Relaxed crystal structures

Mg6ZrO8 (Fm-3m), relaxed in HSE06:
{"group": "Fm-3m", "cell": {"a": 8.573}, "sites": [["Mg", "24d", 0, 0.25, 0.25], ["Zr", "4a", 0, 0, 0], ["O", "8c", 0.25, 0.25, 0.25], ["O", "24e", 0.2396, 0, 0]]}
